Relaxed structures: F-43m NbRuSb(110) on Fm-3m CdF2(110)

3 cells of NbRuSb(110) on 4 of CdF2(110), with [1-1-2] along [1-10]; the film is strained by +1.0% and +1.0% in the plane and −0.9% along its normal. The learned potential PET-MAD placed the film on the substrate, for up to three pairs of terminations. DFT then relaxed up to 6 Å on each side of the interface, with the rest of the substrate held and the rest of the film rigid, and the same atoms of each slab alone.

The interface (40 Cd, 80 F, 33 Nb, 33 Ru and 33 Sb atoms), relaxed in r2SCAN+rVV10:
219
Lattice="7.6063 0 0 0 10.7569 0 0 0 56" pbc="T T F"
F 0.003 1.417 7.294
F 3.806 1.417 7.294
F 3.801 3.964 7.288
F 7.604 3.964 7.288
F 0.003 6.795 7.294
F 3.806 6.795 7.294
F 3.801 9.342 7.288
F 7.604 9.342 7.288
Cd 1.903 2.69 7.485
Cd 5.706 2.69 7.485
Cd 1.903 8.069 7.485
Cd 5.706 8.069 7.485
Cd 3.802 -0.001 9.135
Cd 7.606 -0.001 9.135
Cd 3.802 5.378 9.135
Cd 7.606 5.378 9.135
F 1.902 1.318 9.267
F 5.705 1.318 9.267
F 1.9 4.059 9.271
F 5.703 4.059 9.271
F 1.902 6.697 9.267
F 5.705 6.697 9.267
F 1.9 9.437 9.271
F 5.703 9.437 9.271
F 3.802 1.342 11.116
F 7.605 1.342 11.116
F 3.801 4.034 11.115
F 7.604 4.034 11.115
F 3.802 6.721 11.116
F 7.605 6.721 11.116
F 3.801 9.412 11.115
F 7.604 9.412 11.115
Cd 1.901 2.689 11.151
Cd 5.704 2.689 11.151
Cd 1.901 8.067 11.151
Cd 5.704 8.067 11.151
Cd 0 0 13.017
Cd 3.803 0 13.017
F 1.902 1.345 13.017
F 5.705 1.345 13.017
F 1.902 4.034 13.017
F 5.705 4.034 13.017
Cd 0 5.379 13.017
Cd 3.803 5.379 13.017
F 1.902 6.723 13.017
F 5.705 6.723 13.017
F 1.902 9.412 13.017
F 5.705 9.412 13.017
F 0 1.345 14.918
F 3.803 1.345 14.918
Cd 1.902 2.689 14.918
Cd 5.705 2.689 14.918
F 0 4.034 14.918
F 3.803 4.034 14.918
F 0 6.723 14.918
F 3.803 6.723 14.918
Cd 1.902 8.068 14.918
Cd 5.705 8.068 14.918
F 0 9.412 14.918
F 3.803 9.412 14.918
Cd 0 0 16.82
Cd 3.803 0 16.82
F 1.902 1.345 16.82
F 5.705 1.345 16.82
F 1.902 4.034 16.82
F 5.705 4.034 16.82
Cd 0 5.379 16.82
Cd 3.803 5.379 16.82
F 1.902 6.723 16.82
F 5.705 6.723 16.82
F 1.902 9.412 16.82
F 5.705 9.412 16.82
F 0 1.345 18.721
F 3.803 1.345 18.721
Cd 1.902 2.689 18.721
Cd 5.705 2.689 18.721
F 0 4.034 18.721
F 3.803 4.034 18.721
F 0 6.723 18.721
F 3.803 6.723 18.721
Cd 1.902 8.068 18.721
Cd 5.705 8.068 18.721
F 0 9.412 18.721
F 3.803 9.412 18.721
F 5.674 4.067 20.528
F 1.931 1.347 20.559
F 5.712 1.308 20.628
F 1.908 4.078 20.618
Cd 3.817 5.415 20.636
Cd 7.581 5.399 20.632
F 5.681 6.768 20.609
F 1.923 9.375 20.585
Cd 0.049 10.744 20.628
F 1.918 6.716 20.702
F 5.705 9.434 20.696
Cd 3.78 10.73 20.65
Cd 1.93 2.744 22.44
Cd 5.631 2.708 22.378
F 7.439 3.98 22.431
F 0.207 1.322 22.499
F 3.694 1.374 22.528
F 3.926 4.15 22.537
Cd 5.776 8.109 22.536
F 7.434 6.623 22.607
Cd 1.901 7.999 22.566
F 0.212 9.428 22.571
F 3.984 6.77 22.725
F 3.597 9.483 22.672
F 5.799 1.535 24.148
F 1.8 4.066 24.105
F 5.804 9.559 24.123
Cd 7.549 0.147 24.405
F 1.799 6.894 24.401
Cd 4.078 0.133 24.469
Cd 7.399 5.037 24.495
Cd 3.533 5.455 24.541
F 2.066 0.958 25.056
F 4.111 3.249 25.175
F 6.629 7.534 25.37
F 1.233 9.379 25.538
Sb 7.131 1.581 26.967
Nb 4.717 3.273 27.035
Nb 2.037 10.639 26.993
Ru 7.046 4.316 27.119
Sb 2.025 5.112 27.064
Nb 7.203 6.861 27.059
Sb 4.436 8.883 27.082
Ru 4.541 0.737 27.201
Ru 2.06 7.776 27.162
Ru 5.85 7.859 29.096
Nb 5.865 10.562 29.148
Ru 0.805 0.663 29.157
Nb 0.758 3.364 29.154
Ru 3.312 4.252 29.186
Sb 5.791 5.191 29.219
Nb 3.272 6.947 29.154
Sb 0.76 8.77 29.189
Sb 3.269 1.619 29.256
Ru 4.596 0.667 31.349
Sb 7.114 1.584 31.325
Nb 4.591 3.371 31.339
Ru 7.121 4.266 31.337
Sb 2.034 5.162 31.334
Nb 7.117 6.957 31.317
Ru 2.041 7.846 31.331
Sb 4.581 8.748 31.31
Nb 2.059 10.53 31.335
Ru 0.787 0.674 33.48
Sb 3.306 1.583 33.481
Nb 0.783 3.367 33.477
Ru 3.322 4.26 33.48
Sb 5.842 5.169 33.481
Nb 3.318 6.953 33.477
Ru 5.858 7.845 33.48
Sb 0.771 8.755 33.481
Nb 5.854 10.539 33.477
Ru 4.59 0.674 35.635
Sb 7.109 1.583 35.636
Nb 4.586 3.367 35.633
Ru 7.125 4.26 35.635
Sb 2.038 5.169 35.636
Nb 7.122 6.953 35.633
Ru 2.054 7.845 35.635
Sb 4.574 8.755 35.636
Nb 2.051 10.539 35.633
Ru 0.787 0.674 37.79
Sb 3.306 1.583 37.792
Nb 0.783 3.367 37.788
Ru 3.322 4.26 37.79
Sb 5.842 5.169 37.792
Nb 3.318 6.953 37.788
Ru 5.858 7.845 37.79
Sb 0.771 8.755 37.792
Nb 5.854 10.539 37.788
Ru 4.59 0.674 39.946
Sb 7.109 1.583 39.947
Nb 4.586 3.367 39.944
Ru 7.125 4.26 39.946
Sb 2.038 5.169 39.947
Nb 7.122 6.953 39.944
Ru 2.054 7.845 39.946
Sb 4.574 8.755 39.947
Nb 2.051 10.539 39.944
Ru 0.787 0.674 42.101
Sb 3.306 1.583 42.102
Nb 0.783 3.367 42.099
Ru 3.322 4.26 42.101
Sb 5.842 5.169 42.102
Nb 3.318 6.953 42.099
Ru 5.858 7.845 42.101
Sb 0.771 8.755 42.102
Nb 5.854 10.539 42.099
Ru 4.593 0.67 44.229
Nb 4.597 3.361 44.224
Ru 7.128 4.255 44.229
Nb 7.133 6.946 44.224
Ru 2.057 7.841 44.229
Nb 2.062 10.532 44.224
Sb 7.116 1.577 44.273
Sb 2.045 5.163 44.273
Sb 4.58 8.748 44.273
Sb 3.292 1.591 46.343
Sb 5.827 5.177 46.343
Sb 0.756 8.762 46.343
Ru 0.827 0.643 46.415
Ru 3.363 4.229 46.415
Ru 5.898 7.814 46.415
Nb 0.766 3.38 46.471
Nb 3.301 6.966 46.471
Nb 5.837 10.551 46.471
Ru 4.58 0.681 48.387
Nb 4.632 3.332 48.411
Ru 7.115 4.266 48.387
Nb 7.167 6.918 48.411
Ru 2.044 7.852 48.387
Nb 2.096 10.503 48.411
Sb 7.192 1.519 48.705
Sb 2.121 5.104 48.705
Sb 4.657 8.69 48.705

The strained slab of F-43m NbRuSb(110) alone (33 Nb, 33 Ru and 33 Sb atoms), relaxed in r2SCAN+rVV10:
99
Lattice="7.6063 0 0 0 10.7569 0 0 0 35.84" pbc="T T F"
Sb 7.231 1.517 6.961
Sb 2.16 5.102 6.961
Sb 4.695 8.688 6.961
Ru 4.561 0.716 7.318
Nb 4.611 3.378 7.306
Ru 7.097 4.302 7.318
Nb 7.147 6.964 7.306
Ru 2.026 7.887 7.318
Nb 2.076 10.549 7.306
Nb 0.728 3.421 9.23
Nb 3.264 7.006 9.23
Nb 5.799 10.592 9.23
Ru 0.804 0.677 9.282
Ru 3.34 4.262 9.282
Ru 5.875 7.848 9.282
Sb 3.265 1.631 9.368
Sb 5.801 5.216 9.368
Sb 0.73 8.802 9.368
Sb 7.101 1.604 11.437
Sb 2.03 5.19 11.437
Sb 4.566 8.776 11.437
Ru 4.573 0.702 11.475
Nb 4.583 3.39 11.48
Ru 7.108 4.287 11.475
Nb 7.118 6.976 11.48
Ru 2.038 7.873 11.475
Nb 2.048 10.561 11.48
Ru 0.773 0.702 13.61
Sb 3.293 1.611 13.611
Nb 0.769 3.395 13.608
Ru 3.308 4.287 13.61
Sb 5.828 5.197 13.611
Nb 3.305 6.981 13.608
Ru 5.844 7.873 13.61
Sb 0.757 8.782 13.611
Nb 5.84 10.566 13.608
Ru 4.576 0.702 15.766
Sb 7.096 1.611 15.767
Nb 4.573 3.395 15.763
Ru 7.112 4.287 15.766
Sb 2.025 5.197 15.767
Nb 7.108 6.981 15.763
Ru 2.041 7.873 15.766
Sb 4.56 8.782 15.767
Nb 2.037 10.566 15.763
Ru 0.773 0.702 17.921
Sb 3.293 1.611 17.922
Nb 0.769 3.395 17.919
Ru 3.308 4.287 17.921
Sb 5.828 5.197 17.922
Nb 3.305 6.981 17.919
Ru 5.844 7.873 17.921
Sb 0.757 8.782 17.922
Nb 5.84 10.566 17.919
Ru 4.576 0.702 20.076
Sb 7.096 1.611 20.077
Nb 4.573 3.395 20.074
Ru 7.112 4.287 20.076
Sb 2.025 5.197 20.077
Nb 7.108 6.981 20.074
Ru 2.041 7.873 20.076
Sb 4.56 8.782 20.077
Nb 2.037 10.566 20.074
Ru 0.773 0.702 22.232
Sb 3.293 1.611 22.233
Nb 0.769 3.395 22.229
Ru 3.308 4.287 22.232
Sb 5.828 5.197 22.233
Nb 3.305 6.981 22.229
Ru 5.844 7.873 22.232
Sb 0.757 8.782 22.233
Nb 5.84 10.566 22.229
Ru 4.579 0.698 24.359
Sb 7.102 1.605 24.404
Nb 4.584 3.388 24.355
Ru 7.114 4.283 24.359
Sb 2.031 5.191 24.404
Nb 7.119 6.974 24.355
Ru 2.043 7.869 24.359
Sb 4.567 8.776 24.404
Nb 2.048 10.559 24.355
Ru 0.814 0.671 26.546
Sb 3.278 1.619 26.474
Ru 3.349 4.256 26.546
Sb 5.814 5.205 26.474
Ru 5.885 7.842 26.546
Sb 0.743 8.79 26.474
Nb 0.752 3.408 26.601
Nb 3.288 6.993 26.601
Nb 5.823 10.579 26.601
Ru 4.566 0.708 28.517
Nb 4.618 3.36 28.542
Ru 7.101 4.294 28.517
Nb 7.154 6.946 28.542
Ru 2.03 7.88 28.517
Nb 2.083 10.531 28.542
Sb 7.178 1.546 28.836
Sb 2.108 5.132 28.836
Sb 4.643 8.718 28.836
